Relaxed surfaces of TlCuCd5Mg17S24 (P1)

Miller indices refer to the conventional cell with roughly a = 9.9 Å, b = 9.9 Å, c = 12.7 Å, alpha = 75.0°, beta = 75.0°, gamma = 70.5°. A slab's termination, or an adsorbate's site, needn't be the most stable one. Unless it was free, the lattice is the bulk crystal's, which may come from another functional.

A (001) slab (5 Cd, 1 Cu, 17 Mg, 24 S and 1 Tl atoms), relaxed in r2SCAN with the first 16 atoms held:
48
Lattice="9.876 0 0 3.2779 9.3199 0 0 0 24.6212" pbc="T T F"
Cd 0.016 0.018 11.292
S 7.351 0.019 11.309
Mg 3.284 2.377 11.269
S 10.719 2.418 11.301
S 4.056 4.693 11.337
Cd 6.597 4.679 11.3
Mg 9.885 7.002 11.309
S 7.434 7.08 11.312
S 4.155 1.154 13.256
Mg 6.64 1.187 13.325
Mg 9.871 3.536 13.302
S 10.72 5.822 13.289
Mg 6.579 8.14 13.335
S 7.424 3.499 13.404
Mg 3.284 5.858 13.352
S 4.14 8.151 13.379
S 7.404 0.15 7.178
S 10.591 2.404 7.17
S 4.107 4.812 7.191
S 7.297 7.067 7.181
Mg 9.72 0.257 7.613
Cd 3.095 2.64 7.645
Mg 6.422 4.922 7.621
Cd 9.679 7.299 7.658
Mg 6.609 1.164 9.233
S 7.447 3.467 9.234
Mg 9.895 3.498 9.219
Mg 3.314 5.826 9.248
S 4.151 8.128 9.227
Mg 6.601 8.155 9.234
S 4.158 1.14 9.345
S 10.74 5.795 9.349
S 7.446 0.065 15.321
S 10.65 2.328 15.332
S 7.41 6.994 15.325
Tl 3.37 2.443 15.439
Mg 3.292 9.25 15.441
Mg 6.613 4.687 15.453
S 4.135 4.863 15.455
Cd 9.997 6.934 15.525
Cu 3.061 6.249 16.846
Mg 6.489 1.43 17.039
Mg 6.331 8.335 17.003
Mg 9.749 3.817 17.066
S 7.418 3.555 17.431
S 4.038 8.165 17.417
S 4.146 1.12 17.487
S 10.847 5.828 17.56

A (101) slab (10 Cd, 2 Cu, 34 Mg, 48 S and 2 Tl atoms), relaxed in r2SCAN with the first 48 atoms held:
96
Lattice="9.8796 0 0 0.0508 13.9603 0 0 0 28.6816" pbc="T T F"
Cd 3.299 2.308 11.235
S 5.838 2.324 11.225
Mg 6.611 4.642 11.21
S 9.049 4.61 11.241
S 2.559 6.981 11.243
Cd 6.629 11.658 11.186
S 2.506 13.879 11.232
Mg 0.054 13.952 11.245
Cd 9.881 7.024 11.317
S 5.785 9.243 11.264
Mg 3.344 9.294 11.283
S 9.177 11.623 11.269
Mg 6.608 1.139 13.216
S 9.05 1.218 13.214
S 5.744 5.853 13.207
S 2.484 10.503 13.213
Mg 0.013 3.521 13.256
S 2.46 3.521 13.31
Mg 3.241 5.843 13.303
Mg 6.686 8.176 13.287
Mg 9.909 10.412 13.285
Mg 3.348 12.788 13.258
S 5.796 12.825 13.31
S 9.097 8.129 13.41
S 2.543 0.001 15.277
S 5.744 2.248 15.271
Mg 3.259 2.332 15.284
Tl 6.698 4.657 15.281
S 9.216 4.784 15.282
S 2.384 6.913 15.287
Cu 0.073 6.99 15.289
Cd 3.288 9.256 15.288
S 5.841 9.302 15.284
Mg 6.629 11.618 15.272
S 9.075 11.571 15.286
Cd 0.051 13.947 15.277
S 9.101 8.123 17.17
S 5.784 12.827 17.237
Mg 6.599 1.142 17.328
S 9.041 1.224 17.343
Mg 0.024 3.526 17.309
S 2.466 3.523 17.252
Mg 3.241 5.846 17.277
Mg 6.689 8.167 17.276
Mg 9.915 10.405 17.277
Mg 3.333 12.79 17.301
S 5.75 5.849 17.354
S 2.486 10.5 17.359
S 5.757 2.219 7.112
S 9.186 4.59 7.115
S 2.504 6.808 7.125
S 8.986 11.468 7.135
S 2.573 13.887 7.116
S 6.024 9.454 7.153
Mg 3.444 2.049 7.545
Cd 6.797 4.358 7.595
Mg 0.157 6.726 7.583
Tl 3.64 9.007 7.556
Cd 0.182 13.599 7.586
Cu 6.888 11.352 7.819
Mg 6.575 1.134 9.132
Mg 3.361 12.811 9.135
S 5.788 12.823 9.134
S 2.442 3.529 9.165
Mg 9.868 3.488 9.174
Mg 3.322 5.793 9.226
Mg 6.654 8.228 9.203
S 9.08 8.185 9.191
Mg 9.825 10.516 9.162
S 9.019 1.205 9.294
S 5.765 5.92 9.276
S 2.449 10.496 9.3
S 5.811 2.338 19.309
S 9.053 4.632 19.313
S 2.542 6.992 19.315
Cd 9.854 7.079 19.35
S 5.781 9.252 19.289
S 9.151 11.639 19.283
S 2.491 13.924 19.307
Mg 9.866 0.007 19.36
Cd 3.26 2.37 19.428
Mg 6.614 4.649 19.401
Mg 3.326 9.315 19.367
Cd 6.607 11.664 19.4
Mg 6.785 0.908 20.994
Mg 0.177 3.229 20.994
Mg 3.499 5.574 20.997
Mg 6.802 7.884 20.986
Mg 0.238 10.221 20.975
Mg 3.505 12.522 20.986
S 9.104 1.102 21.386
S 5.824 5.765 21.386
S 2.558 10.401 21.395
S 2.466 3.511 21.525
S 9.087 8.161 21.51
S 5.796 12.809 21.499

A (221) slab (15 Cd, 3 Cu, 51 Mg, 72 S and 3 Tl atoms), relaxed in r2SCAN with the first 48 atoms held:
144
Lattice="11.4191 0 0 -5.6887 24.1884 0 0 0 24.6232" pbc="T T F"
S 7.235 10.081 11.23
S 1.464 2.036 11.294
S 7.161 2.003 11.289
Mg -0.037 4.023 11.297
Mg 5.715 3.984 11.296
S 1.456 5.946 11.303
S 7.179 5.938 11.302
Cd -0.051 8.018 11.262
Cd 5.759 8.051 11.285
S 1.476 10.072 11.317
Mg -0.009 12.005 11.303
Mg 5.774 11.999 11.251
S 1.452 13.982 11.287
S 7.176 14.007 11.294
Cd 0.01 16.087 11.301
Cd 5.719 16.094 11.297
S 1.48 18.14 11.3
S -4.241 18.165 11.304
Mg 0.055 20.144 11.32
Mg 5.653 20.095 11.34
S -4.223 22.065 11.289
Cd 0.061 24.062 11.302
S 1.544 22.059 11.386
Tl 5.668 24.132 11.375
Mg 8.581 10.005 13.235
S 4.254 12.031 13.243
Mg 8.541 1.933 13.302
Mg 2.874 1.96 13.341
S 9.938 3.949 13.265
S 4.238 3.977 13.254
Mg 2.853 6.006 13.314
Mg 8.564 5.996 13.319
S -1.461 12.03 13.268
Mg -2.825 14.045 13.28
Mg 2.835 14.078 13.306
Mg -2.851 18.093 13.321
Mg 2.876 18.149 13.32
S -1.452 20.095 13.26
S 4.201 20.18 13.268
S -1.452 8 13.393
S 4.261 8.006 13.353
Mg 2.82 9.979 13.374
S -1.465 16.067 13.371
S 4.237 16.079 13.359
Mg -2.82 22.105 13.351
Cu 2.841 22.101 13.354
S 4.161 24.015 13.393
S -1.453 24.13 13.365
S 7.43 9.964 7.103
S 1.522 1.942 7.165
S 7.253 1.907 7.179
S 1.513 6.145 7.194
S 7.306 6.058 7.18
S 1.524 9.983 7.214
S 1.538 14.108 7.197
S 7.275 14.104 7.179
S -4.139 18.029 7.179
S 1.549 18.017 7.174
S -4.161 22.186 7.16
S 1.579 22.187 7.206
Cd 0.359 4.042 7.646
Mg 0.272 16.104 7.645
Mg 6.051 16.063 7.619
Mg 0.325 24.143 7.638
Mg -5.379 24.157 7.58
Cd 6.09 4.012 7.664
Mg 0.171 8.026 7.691
Mg 6.17 8.073 7.668
Cd 6.193 11.947 7.663
Cd 0.379 20.114 7.672
Cd 6.079 20.101 7.655
Tl 0.263 12.04 7.771
Mg 2.855 1.981 9.187
Mg 8.521 2.003 9.234
Mg 2.841 6.037 9.233
Mg 8.574 6.054 9.25
S 4.282 8.024 9.186
Cu 8.352 10.035 9.212
Mg -2.888 14.029 9.23
S -1.491 16.048 9.243
S 4.24 16.076 9.206
Mg -2.865 18.095 9.241
Mg 2.843 18.094 9.235
Mg -2.833 22.128 9.183
S -1.469 24.145 9.231
S 4.244 24.139 9.213
S 4.219 4.001 9.333
S 9.935 3.995 9.333
S -1.581 8.131 9.269
Mg 2.895 10.012 9.296
S 4.269 12.034 9.309
Mg 2.901 14.048 9.279
S 4.238 20.104 9.334
Mg 2.808 22.097 9.304
S -1.615 11.899 9.392
S -1.465 20.106 9.36
S 1.459 22.165 15.202
S 1.421 1.904 15.302
S 7.134 1.922 15.302
S 1.451 6.033 15.323
S 7.133 6.056 15.306
S 7.181 9.954 15.282
S 1.427 14.077 15.304
S 7.141 14.077 15.295
S 1.448 18.032 15.315
S 7.15 18.016 15.315
S -4.258 22.135 15.316
Cd -0.057 3.992 15.439
Cd 5.638 3.996 15.439
Mg 0.025 8.028 15.427
Mg 5.619 8.005 15.429
S 1.489 9.965 15.381
Mg -0.003 16.068 15.391
Mg 5.669 16.073 15.386
Cd -0.008 20.139 15.43
Cd 5.618 20.082 15.376
Mg 0.021 24.11 15.379
Mg 5.716 24.107 15.385
Cd -0.019 11.956 15.458
Tl 5.6 11.961 15.473
Cu 3.266 9.918 16.785
Mg 3.17 22.097 16.857
Mg 8.859 1.93 16.982
Mg 3.155 1.954 16.992
Mg 8.84 5.996 17.001
Mg 3.174 6.091 17.033
Mg 8.888 9.985 17.03
Mg 3.134 14.025 16.996
Mg -2.538 14.067 16.999
Mg -2.54 18.083 16.992
Mg 3.17 18.052 17.001
Mg -2.527 22.136 17
S -1.378 7.982 17.413
S 4.35 8.083 17.427
S 4.337 16.02 17.4
S -1.368 16.069 17.391
S -1.345 24.14 17.388
S 4.34 24.102 17.355
S 4.218 3.998 17.509
S 9.939 3.963 17.514
S 4.155 11.903 17.471
S -1.488 12.037 17.521
S -1.441 20.101 17.515
S 4.258 20.086 17.499

A (011) slab (10 Cd, 2 Cu, 34 Mg, 48 S and 2 Tl atoms), relaxed in r2SCAN with the first 48 atoms held:
96
Lattice="9.876 0 0 -0.0369 13.9531 0 0 0 28.7114" pbc="T T F"
S 7.436 3.511 11.322
S 0.807 8.155 11.324
S 4.101 12.841 11.311
S 0.837 1.181 11.402
Mg 3.28 1.19 11.442
Mg 0.016 3.482 11.445
Mg 6.561 5.785 11.399
Mg 3.247 8.119 11.387
Mg -0.028 10.461 11.359
S 7.397 10.497 11.429
Mg 6.55 12.8 11.371
S 4.084 5.789 11.561
Mg 9.872 0.011 13.38
Cd 6.514 2.338 13.403
S 4.015 2.416 13.389
S 0.939 4.577 13.389
Cu 3.294 4.658 13.433
Cd 0.008 6.89 13.395
S 7.326 6.969 13.394
S 4.103 9.239 13.388
Mg 6.542 9.272 13.357
S 0.716 11.626 13.385
Cd 3.257 11.64 13.376
S 7.387 13.896 13.394
S 4.095 5.797 15.278
S 7.396 10.505 15.34
S 0.842 1.184 15.353
Mg 3.297 1.212 15.369
Mg 0.029 3.505 15.368
Mg 6.509 5.767 15.365
Mg 3.262 8.059 15.363
Mg 0.005 10.46 15.403
Mg 6.525 12.837 15.409
S 7.445 3.512 15.466
S 0.817 8.165 15.461
S 4.084 12.829 15.461
Cd -0.001 0.005 17.42
S 4.133 2.254 17.427
Mg 6.578 2.327 17.425
S 0.742 4.641 17.427
Cd 3.292 4.657 17.366
S 7.403 6.901 17.418
Mg 0.02 6.965 17.434
S 4.01 9.285 17.416
S 0.789 11.546 17.446
Mg 3.236 11.652 17.428
Tl 6.585 9.338 17.508
S 7.297 13.933 17.45
S 0.823 1.16 7.132
S 4.133 5.871 7.078
S 7.377 10.457 7.149
S 7.335 3.419 7.258
S 0.74 8.05 7.26
S 4.026 12.692 7.267
Mg 6.44 5.564 7.647
Mg 3.1 0.853 7.666
Mg 9.652 3.205 7.658
Mg 3.062 7.938 7.65
Mg 9.668 10.182 7.666
Mg 6.348 12.522 7.671
Cd 0.03 0.034 9.26
S 7.355 0.004 9.339
S 4.138 2.254 9.346
Mg 6.613 2.339 9.317
S 0.732 4.648 9.347
Tl 3.357 4.761 9.328
Mg 9.848 7.003 9.316
Cd 6.589 9.35 9.279
S 0.814 11.573 9.338
Mg 3.268 11.631 9.318
S 7.394 6.925 9.369
S 4.037 9.293 9.368
S 7.426 3.576 19.362
S 0.874 8.177 19.372
S 4.098 12.826 19.378
S 0.85 1.22 19.479
Mg 3.301 1.175 19.509
Mg -0.003 3.52 19.52
S 4.124 5.838 19.459
Mg 6.533 12.797 19.545
Mg 6.561 5.876 19.595
Mg 3.328 8.141 19.597
Mg -0.004 10.447 19.555
S 7.391 10.47 19.592
Cu 6.312 8.959 20.921
Cd 6.381 2.059 21.063
Mg 3.111 4.416 21.11
Cd 9.617 6.703 21.105
Cd 3.076 11.282 21.117
Mg 9.681 13.727 21.117
S 3.999 2.273 21.548
S 7.267 7.058 21.535
S 4.203 9.191 21.545
S 7.366 13.849 21.548
S 0.801 4.54 21.555
S 0.685 11.589 21.557
